Relaxed surfaces of ReAlSi (P4/nmm)

Miller indices refer to the conventional cell with roughly a = 3.2 Å, c = 8.0 Å. A slab's termination, or an adsorbate's site, needn't be the most stable one. Unless it was free, the lattice is the bulk crystal's, which may come from another functional.

A (001) slab (4 Al, 4 Re and 4 Si atoms), relaxed in r2SCAN:
12
Lattice="3.1736 0 0 0 3.1736 0 0 0 29.1651" pbc="T T F"
Al 2.38 2.38 7.288
Re 0.793 0.793 8.726
Si 2.38 2.38 9.891
Si 0.793 0.793 11.24
Re 2.38 2.38 12.422
Al 0.793 0.793 13.861
Al 2.38 2.38 15.304
Re 0.793 0.793 16.744
Si 2.38 2.38 17.925
Si 0.793 0.793 19.274
Re 2.38 2.38 20.439
Al 0.793 0.793 21.877

A (110) slab (10 Al, 10 Re and 10 Si atoms), relaxed in r2SCAN:
30
Lattice="4.4881 0 0 0 8.0434 0 0 0 23.4962" pbc="T T F"
Al 2.244 3.31 7.191
Al 0 4.733 7.191
Si 2.244 0.696 7.277
Re 0 1.855 7.35
Re 2.244 6.189 7.35
Si 0 7.347 7.277
Si 0 0.676 9.499
Re 2.244 1.862 9.532
Al 0 3.302 9.49
Al 2.244 4.741 9.49
Re 0 6.181 9.532
Si 2.244 7.368 9.499
Si 2.244 0.672 11.748
Re 0 1.87 11.748
Al 2.244 3.316 11.748
Al 0 4.728 11.748
Re 2.244 6.173 11.748
Si 0 7.372 11.748
Si 0 0.676 13.997
Re 2.244 1.862 13.964
Al 0 3.302 14.006
Al 2.244 4.741 14.006
Re 0 6.181 13.964
Si 2.244 7.368 13.997
Re 0 1.855 16.146
Re 2.244 6.189 16.146
Si 2.244 0.696 16.22
Si 0 7.347 16.22
Al 2.244 3.31 16.305
Al 0 4.733 16.305

A (102) slab (10 Al, 10 Re and 10 Si atoms), relaxed in r2SCAN:
30
Lattice="3.1736 0 0 0 10.2461 0 0 0 26.5764" pbc="T T F"
Si 0.793 5.27 7.37
Re 2.38 3.438 7.864
Al 0.793 1.321 8.118
Al 2.38 9.229 8.395
Re 0.793 7.248 8.887
Si 2.38 5.401 9.345
Si 0.793 3.343 9.773
Re 2.38 1.413 10.272
Al 0.793 9.545 10.572
Al 2.38 7.434 10.969
Re 0.793 5.311 11.357
Si 2.38 3.4 11.854
Si 0.793 1.352 12.242
Re 2.38 9.693 12.749
Al 0.793 7.575 13.095
Al 2.38 5.47 13.482
Re 0.793 3.352 13.827
Si 2.38 1.447 14.335
Si 0.793 9.645 14.723
Re 2.38 7.734 15.22
Al 0.793 5.611 15.607
Al 2.38 3.5 16.004
Re 0.793 1.386 16.305
Si 2.38 9.702 16.804
Si 0.793 7.644 17.231
Re 2.38 5.797 17.689
Al 0.793 3.816 18.182
Al 2.38 1.478 18.459
Re 0.793 9.607 18.713
Si 2.38 7.775 19.206

A (101) slab (10 Al, 10 Re and 10 Si atoms), relaxed in r2SCAN:
30
Lattice="3.1736 0 0 0 8.6468 0 0 0 28.3335" pbc="T T F"
Al 2.38 2.104 7.388
Si 0.793 6.521 7.427
Re 0.793 0.235 8.277
Re 2.38 4.861 8.349
Si 2.38 7.24 9.221
Al 0.793 2.96 9.258
Al 2.38 1.027 10.213
Si 0.793 5.395 10.203
Re 0.793 7.752 11.174
Re 2.38 3.706 11.286
Al 0.793 1.785 12.213
Si 2.38 6.064 12.196
Si 0.793 4.23 13.179
Al 2.38 8.516 13.165
Re 0.793 6.594 14.109
Re 2.38 2.547 14.225
Al 0.793 0.624 15.169
Si 2.38 4.91 15.154
Si 0.793 3.076 16.138
Al 2.38 7.355 16.12
Re 0.793 5.435 17.047
Re 2.38 1.389 17.159
Si 2.38 3.746 18.131
Al 0.793 8.113 18.121
Si 0.793 1.9 19.112
Al 2.38 6.181 19.075
Re 0.793 4.28 19.984
Re 2.38 0.259 20.056
Si 2.38 2.619 20.907
Al 0.793 7.037 20.945
